Relaxed structures from a DFT study of Ru(EtCp)2 adsorbed on hydroxylated α-Al2O3(0001), with 15.3 bridging OH per nm²

They can include metastable forms and reference structures, such as a clean host or a free molecule. Learned potentials proposed many of the starting structures, and made any amorphous part.

A slab (Al49C14H39O84Ru), relaxed in r2SCAN+rVV10 with the first 35 atoms held:
187
Lattice="12.5758 0 0 -6.2879 10.891 0 0 0 31" pbc="T T F"
Al 0.001 0 5
Al 8.085 1.556 5
Al 3.594 3.112 5
Al -0.897 4.668 5
Al 7.187 6.224 5
Al 2.696 7.78 5
Al -1.796 9.335 5
O 11.002 0.59 5.137
O 1.299 1.069 5.137
O 3.871 1.453 5.137
O 6.511 2.146 5.137
O 9.383 2.625 5.137
O -0.621 3.009 5.137
O 2.019 3.702 5.137
O 4.892 4.181 5.137
O 7.464 4.565 5.137
O -2.472 5.258 5.137
O 0.401 5.737 5.137
O 2.972 6.121 5.137
O 5.612 6.814 5.137
O -4.091 7.293 5.137
O -1.519 7.677 5.137
O 1.121 8.369 5.137
O 3.994 8.848 5.137
O 6.565 9.233 5.137
O -3.37 9.925 5.137
O -0.498 10.404 5.137
O 2.074 10.789 5.137
Al 5.391 1.038 6.002
Al 0.899 2.594 6.002
Al 8.984 4.149 6.002
Al 4.492 5.705 6.002
Al 0.001 7.261 6.002
Al -4.49 8.817 6.002
Al 3.594 10.373 6.002
Al 2.696 0.519 6.28
Al 10.78 2.075 6.28
Al 6.289 3.631 6.28
Al 1.797 5.187 6.281
Al -2.694 6.742 6.281
Al 5.39 8.298 6.281
Al 0.899 9.854 6.28
O 4.276 0.065 7.282
O 6.789 0.558 7.277
O 9.597 0.932 7.277
O -0.216 1.621 7.28
O 2.298 2.115 7.277
O 5.106 2.489 7.278
O 7.868 3.178 7.279
O 10.382 3.672 7.278
O 0.615 4.045 7.279
O 3.377 4.734 7.28
O 5.891 5.228 7.278
O 8.7 5.601 7.279
O -1.114 6.289 7.283
O 1.399 6.783 7.28
O 4.208 7.157 7.28
O 6.971 7.845 7.281
O -3.091 8.338 7.279
O -0.283 8.712 7.28
O 2.479 9.4 7.281
O 4.992 9.894 7.278
O -4.774 10.268 7.278
Al 8.085 1.555 8.147
Al 3.594 3.111 8.15
Al -6.286 10.89 8.147
Al -0.897 4.666 8.154
Al 7.188 6.223 8.151
Al 2.696 7.778 8.153
Al -1.794 9.333 8.152
Al 5.387 1.037 8.61
Al 0.895 2.595 8.611
Al 8.981 4.151 8.61
Al 4.489 5.708 8.611
Al -0.001 7.261 8.614
Al -4.492 8.817 8.612
Al 3.591 10.373 8.611
O 8.36 0.119 9.463
O 11.183 0.478 9.468
O 1.116 0.962 9.461
O 3.871 1.677 9.465
O 6.69 2.03 9.464
O 9.198 2.518 9.458
O -0.625 3.233 9.462
O 2.204 3.589 9.467
O 4.705 4.077 9.464
O 7.462 4.792 9.46
O -2.29 5.145 9.474
O 0.214 5.632 9.469
O 2.971 6.345 9.465
O 5.796 6.703 9.468
O 8.3 7.189 9.468
O -1.519 7.9 9.467
O 1.305 8.258 9.472
O 3.807 8.744 9.468
O 6.563 9.456 9.462
O -3.185 9.812 9.469
O -0.683 10.3 9.469
Al 2.699 0.517 10.387
Al 10.775 2.074 10.391
Al 6.287 3.63 10.38
Al 1.8 5.186 10.389
Al -2.692 6.741 10.391
Al 5.391 8.298 10.391
Al 0.899 9.854 10.389
Al 12.56 0.017 10.712
Al 8.065 1.573 10.713
Al 3.572 3.132 10.72
Al -0.917 4.687 10.729
Al 7.162 6.245 10.722
Al 2.675 7.8 10.726
Al -1.816 9.355 10.725
O 6.95 0.446 11.625
O 9.597 1.121 11.585
O -0.404 1.551 11.6
O 2.45 1.998 11.613
H 0.343 2.173 11.607
O 5.111 2.661 11.579
O 7.664 3.109 11.586
O -2.039 3.555 11.614
H 8.411 3.731 11.585
O 0.629 4.208 11.561
O 3.173 4.653 11.629
O 6.041 5.112 11.612
O 8.703 5.77 11.578
O -1.319 6.208 11.634
O 1.549 6.669 11.612
O 4.216 7.326 11.571
O 6.763 7.766 11.628
O -2.939 8.222 11.616
O -0.275 8.885 11.575
O 2.281 9.328 11.629
O 5.14 9.788 11.604
H 3.034 9.944 11.628
O -4.766 10.434 11.564
O -2.218 10.877 11.631
H 4.823 0.601 11.659
H 3.926 5.268 11.651
H -0.564 6.821 11.659
H 7.511 8.386 11.653
H 7.385 0.152 12.431
H 2.86 1.708 12.432
H -1.675 3.25 12.45
H 6.439 4.832 12.441
H 1.935 6.38 12.442
H -2.536 7.938 12.44
H 9.674 1.402 12.504
H 5.245 2.981 12.472
H 0.805 4.418 12.478
H 8.845 6.067 12.476
H 4.396 7.564 12.48
H -0.119 9.168 12.476
H 5.497 9.521 12.455
H -4.596 10.67 12.476
H 11.524 0.905 13.503
H 9.047 3.859 13.576
H 7.095 2.032 13.787
H 0.815 2.301 13.897
H 3.236 10.043 13.954
H -0.378 3.489 14.41
C 11.124 0.635 14.472
C 8.672 3.444 14.499
C 7.629 2.472 14.616
C 0.496 2.92 14.738
C 3.779 10.591 14.712
H 1.301 3.623 14.963
H -1.731 4.949 15.354
H -3.695 6.512 15.39
Ru 9.468 1.658 15.494
C 11.582 1.135 15.734
C 9.119 3.797 15.811
C 0.149 2.076 15.959
C 7.427 2.217 16.007
C -2.481 4.877 16.146
C 3.581 10.506 16.124
H 1.031 1.494 16.255
C -3.175 6.232 16.309
H 6.71 1.529 16.429
H -2.455 7.018 16.545
H 2.857 9.886 16.629
C 8.342 3.033 16.741
C 10.8 0.499 16.751
H -0.084 2.724 16.81
H -1.947 4.62 17.066
H 8.658 6.197 17.108
H 10.903 0.661 17.814
H 8.436 3.073 17.817

A slab (Al49C14H39O84Ru), relaxed in r2SCAN+rVV10 with the first 35 atoms held:
187
Lattice="12.5758 0 0 -6.2879 10.891 0 0 0 31" pbc="T T F"
Al 0.001 0 5
Al 8.085 1.556 5
Al 3.594 3.112 5
Al -0.897 4.668 5
Al 7.187 6.224 5
Al 2.696 7.78 5
Al -1.796 9.335 5
O 11.002 0.59 5.137
O 1.299 1.069 5.137
O 3.871 1.453 5.137
O 6.511 2.146 5.137
O 9.383 2.625 5.137
O -0.621 3.009 5.137
O 2.019 3.702 5.137
O 4.892 4.181 5.137
O 7.464 4.565 5.137
O -2.472 5.258 5.137
O 0.401 5.737 5.137
O 2.972 6.121 5.137
O 5.612 6.814 5.137
O -4.091 7.293 5.137
O -1.519 7.677 5.137
O 1.121 8.369 5.137
O 3.994 8.848 5.137
O 6.565 9.233 5.137
O -3.37 9.925 5.137
O -0.498 10.404 5.137
O 2.074 10.789 5.137
Al 5.391 1.038 6.002
Al 0.899 2.594 6.002
Al 8.984 4.149 6.002
Al 4.492 5.705 6.002
Al 0.001 7.261 6.002
Al -4.49 8.817 6.002
Al 3.594 10.373 6.002
Al 2.696 0.519 6.281
Al 10.78 2.075 6.28
Al 6.289 3.631 6.281
Al 1.797 5.187 6.281
Al -2.694 6.743 6.28
Al 5.39 8.299 6.281
Al 0.899 9.854 6.281
O 4.276 0.066 7.281
O 6.79 0.559 7.279
O 9.598 0.933 7.28
O -0.216 1.621 7.28
O 2.298 2.116 7.278
O 5.107 2.489 7.278
O 7.869 3.177 7.282
O 10.382 3.671 7.276
O 0.615 4.044 7.277
O 3.377 4.734 7.281
O 5.891 5.227 7.278
O 8.699 5.601 7.279
O -1.115 6.289 7.28
O 1.4 6.784 7.279
O 4.208 7.156 7.28
O 6.97 7.845 7.281
O -3.092 8.339 7.278
O -0.282 8.713 7.279
O 2.479 9.4 7.282
O 4.992 9.894 7.279
O -4.775 10.268 7.279
Al 3.595 3.111 8.149
Al -0.896 4.666 8.147
Al 0.001 -0.001 8.15
Al 8.086 1.554 8.152
Al 7.187 6.223 8.15
Al 2.696 7.778 8.155
Al -1.794 9.334 8.151
Al 5.389 1.039 8.612
Al 0.898 2.594 8.61
Al 8.98 4.15 8.61
Al 4.487 5.707 8.613
Al -0.001 7.262 8.611
Al -4.493 8.819 8.611
Al 3.591 10.372 8.613
O 8.362 0.122 9.467
O 11.184 0.478 9.469
O 1.113 0.963 9.464
O 3.869 1.678 9.461
O 6.696 2.034 9.469
O 9.197 2.522 9.467
O -0.623 3.231 9.459
O 2.201 3.591 9.47
O 4.708 4.075 9.464
O 7.464 4.79 9.466
O -2.292 5.143 9.467
O 0.217 5.629 9.459
O 2.969 6.345 9.467
O 5.797 6.702 9.468
O 8.299 7.189 9.466
O -1.521 7.904 9.46
O 1.303 8.257 9.474
O 3.807 8.744 9.469
O 6.563 9.456 9.464
O -3.186 9.814 9.467
O -0.682 10.302 9.467
Al 2.697 0.519 10.389
Al 10.778 2.074 10.384
Al 6.29 3.63 10.388
Al 1.795 5.186 10.398
Al -2.693 6.743 10.382
Al 5.391 8.298 10.389
Al 0.901 9.854 10.392
Al 12.556 0.019 10.721
Al 8.065 1.577 10.724
Al 3.576 3.13 10.716
Al -0.916 4.686 10.711
Al 7.165 6.244 10.721
Al 2.674 7.799 10.729
Al -1.819 9.358 10.722
O 6.942 0.446 11.616
O 9.605 1.11 11.579
O -0.412 1.551 11.616
O 2.443 2.005 11.597
H 0.339 2.171 11.596
O 5.115 2.654 11.565
O 7.664 3.101 11.629
O -2.03 3.555 11.62
H 8.414 3.721 11.648
O 0.615 4.226 11.579
O 3.183 4.657 11.619
O 6.039 5.112 11.609
H 3.936 5.273 11.638
O 8.704 5.774 11.584
O -1.314 6.221 11.59
O 1.549 6.669 11.616
H -0.562 6.837 11.609
O 4.218 7.324 11.57
O 6.766 7.766 11.628
O -2.941 8.223 11.612
H 7.518 8.382 11.648
O -0.28 8.884 11.577
O 2.274 9.322 11.632
O 5.144 9.782 11.612
O -4.767 10.437 11.569
O -2.221 10.878 11.627
H 4.815 0.607 11.654
H 3.027 9.937 11.657
H 7.347 0.162 12.439
H -1.597 3.252 12.425
H 6.432 4.826 12.438
H -2.54 7.945 12.44
H 5.537 9.497 12.44
H 9.75 1.407 12.478
H 2.789 1.74 12.453
H 5.281 2.893 12.477
H 0.695 4.476 12.506
H 8.829 6.107 12.474
H 1.912 6.369 12.453
H 4.384 7.575 12.478
H -0.135 9.179 12.476
H -4.585 10.673 12.478
H 2.494 3.904 13.588
H -1.87 5.054 13.559
H 0.509 2.065 13.701
H 0.041 6.875 13.911
H 9.141 3.279 14.024
C 0.989 2.539 14.546
C 2.032 3.518 14.487
C -1.457 5.332 14.516
H 10.414 2.281 14.75
C -0.435 6.312 14.701
C 9.471 2.8 14.949
H 8.716 2.059 15.219
Ru 0.276 4.386 15.486
C 2.37 3.876 15.828
C -1.84 4.824 15.797
C 0.693 2.3 15.923
C 9.662 3.817 16.071
H 3.121 4.597 16.113
C -0.182 6.424 16.102
H 8.714 4.345 16.241
H -0.045 1.61 16.306
H 0.533 7.085 16.569
C 1.545 3.126 16.727
C -1.051 5.511 16.777
H 9.894 3.302 17.007
H -1.108 5.358 17.845
C 1.602 3.125 18.223
H 2.276 2.322 18.546
H 3.084 4.684 18.527
H 1.419 5.262 18.506
H 0.612 2.863 18.608
C 2.064 4.443 18.83
H 2.047 4.397 19.92

A slab (Al49C14H39O84Ru), relaxed in r2SCAN+rVV10 with the first 35 atoms held:
187
Lattice="12.5758 0 0 -6.2879 10.891 0 0 0 31" pbc="T T F"
Al 0.001 0 5
Al 8.085 1.556 5
Al 3.594 3.112 5
Al -0.897 4.668 5
Al 7.187 6.224 5
Al 2.696 7.78 5
Al -1.796 9.335 5
O 11.002 0.59 5.137
O 1.299 1.069 5.137
O 3.871 1.453 5.137
O 6.511 2.146 5.137
O 9.383 2.625 5.137
O -0.621 3.009 5.137
O 2.019 3.702 5.137
O 4.892 4.181 5.137
O 7.464 4.565 5.137
O -2.472 5.258 5.137
O 0.401 5.737 5.137
O 2.972 6.121 5.137
O 5.612 6.814 5.137
O -4.091 7.293 5.137
O -1.519 7.677 5.137
O 1.121 8.369 5.137
O 3.994 8.848 5.137
O 6.565 9.233 5.137
O -3.37 9.925 5.137
O -0.498 10.404 5.137
O 2.074 10.789 5.137
Al 5.391 1.038 6.002
Al 0.899 2.594 6.002
Al 8.984 4.149 6.002
Al 4.492 5.705 6.002
Al 0.001 7.261 6.002
Al -4.49 8.817 6.002
Al 3.594 10.373 6.002
Al 2.696 0.519 6.281
Al 10.78 2.075 6.281
Al 6.289 3.631 6.281
Al 1.797 5.187 6.281
Al -2.694 6.743 6.281
Al 5.39 8.298 6.281
Al 0.899 9.854 6.28
O 4.276 0.066 7.281
O 6.789 0.56 7.277
O 9.599 0.933 7.278
O -0.217 1.621 7.282
O 2.297 2.115 7.278
O 5.106 2.489 7.278
O 7.868 3.178 7.28
O 10.382 3.672 7.278
O 0.614 4.045 7.279
O 3.377 4.733 7.28
O 5.891 5.227 7.279
O 8.7 5.601 7.28
O -1.114 6.289 7.282
O 1.399 6.782 7.277
O 4.208 7.156 7.278
O 6.97 7.845 7.282
O -3.092 8.338 7.279
O -0.284 8.712 7.279
O 2.479 9.401 7.279
O 4.993 9.895 7.278
O -4.774 10.268 7.279
Al 8.087 1.556 8.148
Al 3.594 3.11 8.15
Al 2.696 7.778 8.149
Al -0.897 4.666 8.153
Al 7.188 6.222 8.152
Al -1.795 9.334 8.152
Al -6.286 10.89 8.152
Al 5.388 1.038 8.611
Al 0.894 2.595 8.612
Al 8.981 4.151 8.612
Al 4.49 5.705 8.611
Al -0.002 7.261 8.612
Al -4.493 8.817 8.612
Al 3.591 10.373 8.61
O 8.361 0.122 9.459
O 11.182 0.477 9.474
O 1.112 0.964 9.465
O 3.868 1.676 9.462
O 6.693 2.036 9.467
O 9.198 2.522 9.463
O -0.624 3.233 9.466
O 2.202 3.589 9.467
O 4.705 4.075 9.465
O 7.461 4.789 9.465
O -2.288 5.147 9.47
O 0.214 5.632 9.468
O 2.97 6.343 9.463
O 5.796 6.702 9.469
O 8.299 7.189 9.468
O -1.518 7.901 9.468
O 1.302 8.254 9.467
O 3.81 8.741 9.46
O 6.564 9.457 9.465
O -3.186 9.812 9.469
O -0.683 10.299 9.466
Al 2.695 0.517 10.384
Al 10.781 2.075 10.393
Al 6.288 3.63 10.389
Al 1.797 5.185 10.387
Al -2.693 6.743 10.39
Al 5.391 8.297 10.388
Al 0.9 9.853 10.391
Al 12.555 0.02 10.723
Al 8.064 1.571 10.713
Al 3.57 3.132 10.72
Al -0.919 4.69 10.725
Al 7.164 6.245 10.724
Al 2.675 7.795 10.715
Al -1.813 9.355 10.723
O 6.944 0.444 11.604
H 4.823 0.618 11.608
O 9.6 1.115 11.58
O -0.416 1.543 11.625
O 2.446 1.999 11.609
H 0.336 2.159 11.647
O 5.109 2.658 11.57
O 7.669 3.1 11.62
O -2.044 3.558 11.614
H 8.42 3.718 11.639
O 0.622 4.213 11.57
O 3.171 4.654 11.626
O 6.036 5.112 11.606
H 3.928 5.265 11.649
O 8.706 5.769 11.571
O -1.321 6.21 11.632
O 1.556 6.667 11.62
O 4.213 7.328 11.572
O 6.764 7.767 11.629
O -2.939 8.226 11.614
O -0.276 8.889 11.587
O 2.279 9.323 11.597
O 5.144 9.781 11.616
H 3.026 9.943 11.604
O -4.766 10.435 11.569
O -2.212 10.884 11.62
H -0.569 6.827 11.662
H 7.518 8.38 11.65
H 2.84 1.722 12.441
H 1.977 6.361 12.427
H -2.538 7.938 12.438
H 5.543 9.482 12.437
H 7.295 0.19 12.466
H 9.692 1.45 12.473
H 5.237 2.906 12.487
H -1.664 3.283 12.452
H 0.789 4.471 12.476
H 6.401 4.84 12.451
H 8.871 6.028 12.476
H 4.361 7.601 12.478
H -0.116 9.194 12.483
H -4.602 10.699 12.474
H 7.01 2.232 13.57
H 3.445 10.486 13.563
H 5.175 0.246 13.736
H 11.239 1.459 14.002
H 1.702 8.503 13.953
C 6.624 1.791 14.481
C 3.062 10.176 14.522
C 5.668 0.727 14.569
H 9.824 2.342 14.625
C 2.134 9.11 14.735
C 10.807 1.936 14.886
H -1.116 2.77 15.155
Ru 7.553 0.087 15.499
C 6.982 2.16 15.814
C 3.414 10.736 15.791
C 5.448 0.448 15.952
C 10.679 0.951 16.044
H 7.68 2.936 16.093
C 1.911 8.998 16.141
H 11.665 0.514 16.252
H -1.506 10.585 16.342
H 1.264 8.284 16.628
C 6.26 1.332 16.734
C 2.702 9.997 16.791
H 10.382 1.478 16.956
H 2.759 10.172 17.856
C 6.302 1.447 18.225
H 7.296 1.798 18.52
H 5.599 2.23 18.536
H 0.346 10.241 18.646
H -1.345 10.728 18.757
C 5.968 0.155 18.96
H 6.064 0.285 20.039

A slab (Al49C14H39O84Ru), relaxed in r2SCAN+rVV10 with the first 35 atoms held:
187
Lattice="12.5758 0 0 -6.2879 10.891 0 0 0 31" pbc="T T F"
Al 0.001 0 5
Al 8.085 1.556 5
Al 3.594 3.112 5
Al -0.897 4.668 5
Al 7.187 6.224 5
Al 2.696 7.78 5
Al -1.796 9.335 5
O 11.002 0.59 5.137
O 1.299 1.069 5.137
O 3.871 1.453 5.137
O 6.511 2.146 5.137
O 9.383 2.625 5.137
O -0.621 3.009 5.137
O 2.019 3.702 5.137
O 4.892 4.181 5.137
O 7.464 4.565 5.137
O -2.472 5.258 5.137
O 0.401 5.737 5.137
O 2.972 6.121 5.137
O 5.612 6.814 5.137
O -4.091 7.293 5.137
O -1.519 7.677 5.137
O 1.121 8.369 5.137
O 3.994 8.848 5.137
O 6.565 9.233 5.137
O -3.37 9.925 5.137
O -0.498 10.404 5.137
O 2.074 10.789 5.137
Al 5.391 1.038 6.002
Al 0.899 2.594 6.002
Al 8.984 4.149 6.002
Al 4.492 5.705 6.002
Al 0.001 7.261 6.002
Al -4.49 8.817 6.002
Al 3.594 10.373 6.002
Al 2.696 0.519 6.281
Al 10.78 2.075 6.28
Al 6.289 3.631 6.281
Al 1.797 5.187 6.281
Al -2.694 6.743 6.28
Al 5.39 8.298 6.281
Al 0.899 9.854 6.281
O 4.276 0.066 7.281
O 6.789 0.559 7.278
O 9.597 0.933 7.279
O -0.216 1.621 7.279
O 2.297 2.116 7.278
O 5.107 2.489 7.279
O 7.868 3.177 7.281
O 10.381 3.671 7.276
O 0.615 4.044 7.277
O 3.376 4.733 7.282
O 5.89 5.227 7.278
O 8.698 5.601 7.279
O -1.115 6.289 7.28
O 1.399 6.783 7.279
O 4.207 7.156 7.281
O 6.97 7.845 7.281
O -3.092 8.339 7.278
O -0.283 8.712 7.279
O 2.478 9.4 7.282
O 4.992 9.894 7.278
O -4.775 10.268 7.278
Al -0.897 4.666 8.147
Al -6.287 10.89 8.15
Al 8.086 1.554 8.152
Al 3.594 3.111 8.15
Al 7.186 6.223 8.15
Al 2.695 7.777 8.155
Al -1.794 9.334 8.151
Al 5.388 1.038 8.612
Al 0.897 2.594 8.61
Al 8.979 4.15 8.609
Al 4.486 5.707 8.613
Al -0.002 7.261 8.611
Al -4.494 8.819 8.611
Al 3.59 10.372 8.612
O 8.361 0.121 9.466
O 11.183 0.476 9.467
O 1.112 0.963 9.463
O 3.868 1.677 9.462
O 6.695 2.034 9.469
O 9.196 2.521 9.466
O -0.625 3.231 9.457
O 2.2 3.591 9.471
O 4.706 4.076 9.466
O 7.463 4.789 9.466
O -2.294 5.143 9.467
O 0.216 5.629 9.46
O 2.968 6.344 9.469
O 5.795 6.701 9.468
O 8.298 7.189 9.466
O -1.521 7.903 9.46
O 1.303 8.256 9.474
O 3.806 8.743 9.469
O 6.563 9.455 9.464
O -3.187 9.814 9.467
O -0.683 10.301 9.468
Al 2.697 0.518 10.389
Al 10.777 2.073 10.382
Al 6.289 3.629 10.388
Al 1.793 5.184 10.4
Al -2.694 6.743 10.383
Al 5.39 8.297 10.389
Al 0.9 9.854 10.391
Al 12.556 0.018 10.719
Al 8.064 1.577 10.723
Al 3.574 3.13 10.719
Al -0.918 4.684 10.71
Al 7.164 6.244 10.721
Al 2.673 7.798 10.73
Al -1.82 9.357 10.722
O 6.942 0.445 11.616
O 9.605 1.108 11.576
O -0.413 1.551 11.611
O 2.441 2.004 11.598
H 0.337 2.172 11.588
O 5.114 2.654 11.566
O 7.663 3.101 11.627
O -2.032 3.553 11.617
H 8.412 3.721 11.645
O 0.612 4.224 11.579
O 3.179 4.654 11.626
O 6.038 5.112 11.61
H 3.931 5.27 11.645
O 8.703 5.774 11.585
O -1.315 6.219 11.592
O 1.546 6.668 11.616
H -0.563 6.834 11.61
O 4.216 7.324 11.57
O 6.765 7.765 11.628
O -2.942 8.223 11.613
H 7.517 8.382 11.648
O -0.28 8.883 11.577
O 2.273 9.322 11.632
O 5.143 9.782 11.612
O -4.768 10.436 11.569
O -2.222 10.877 11.627
H 4.814 0.607 11.655
H 3.026 9.936 11.656
H 7.346 0.161 12.439
H -1.601 3.25 12.423
H 6.431 4.827 12.438
H -2.541 7.944 12.44
H 5.538 9.496 12.439
H 9.752 1.401 12.476
H 2.786 1.738 12.454
H 5.28 2.893 12.477
H 0.688 4.469 12.507
H 8.826 6.111 12.474
H 1.907 6.37 12.455
H 4.383 7.576 12.478
H -0.134 9.176 12.476
H -4.586 10.673 12.478
H -1.958 5.003 13.545
H 2.438 3.88 13.644
H 0.456 2.033 13.666
H -0.051 6.82 13.942
H 9.053 3.209 13.977
C 0.91 2.492 14.533
C 1.951 3.476 14.522
C -1.558 5.271 14.51
H 10.314 2.207 14.718
C -0.538 6.25 14.719
C 9.369 2.726 14.904
H 8.61 1.984 15.16
Ru 0.164 4.317 15.492
C -1.957 4.748 15.781
C 0.578 2.223 15.895
C 2.25 3.806 15.88
C 9.543 3.738 16.033
C -0.305 6.348 16.125
H -0.167 1.521 16.242
H 8.593 4.266 16.19
H 2.99 4.522 16.202
H 0.403 7.004 16.608
C 1.403 3.034 16.74
C -1.182 5.426 16.778
H 9.761 3.22 16.971
H -1.254 5.261 17.843
C 1.416 2.999 18.236
H 2.081 2.189 18.561
H 0.415 2.727 18.585
H 2.886 4.551 18.622
H 1.221 5.128 18.563
C 1.857 4.303 18.887
H 1.806 4.232 19.975

The free adsorbate (C14H18Ru), relaxed in r2SCAN+rVV10:
33
C14H18Ru
Ru -0.727 -0.99 -0.082
C -1.987 0.383 1.038
C -1.085 1.139 0.221
C -0.121 2.172 0.705
C -0.775 3.549 0.835
C -1.37 0.801 -1.142
C -2.431 -0.156 -1.162
C -2.813 -0.414 0.19
H -2.029 0.418 2.117
H 0.281 1.862 1.674
H 0.729 2.23 0.019
H -1.164 3.886 -0.128
H -0.06 4.293 1.192
H -1.61 3.516 1.536
H -0.866 1.207 -2.007
H -2.867 -0.604 -2.041
H -3.588 -1.092 0.511
C 0.868 -2.068 -1.101
C 1.393 -1.485 0.099
C 2.529 -0.516 0.209
C 2.803 0.258 -1.074
C 0.67 -2.059 1.194
C -0.287 -2.985 0.675
C -0.164 -2.989 -0.747
H 1.196 -1.847 -2.105
H 2.319 0.18 1.027
H 3.433 -1.063 0.501
H 1.898 0.758 -1.423
H 3.145 -0.405 -1.871
H 3.576 1.011 -0.919
H 0.83 -1.83 2.237
H -0.978 -3.576 1.255
H -0.746 -3.584 -1.433
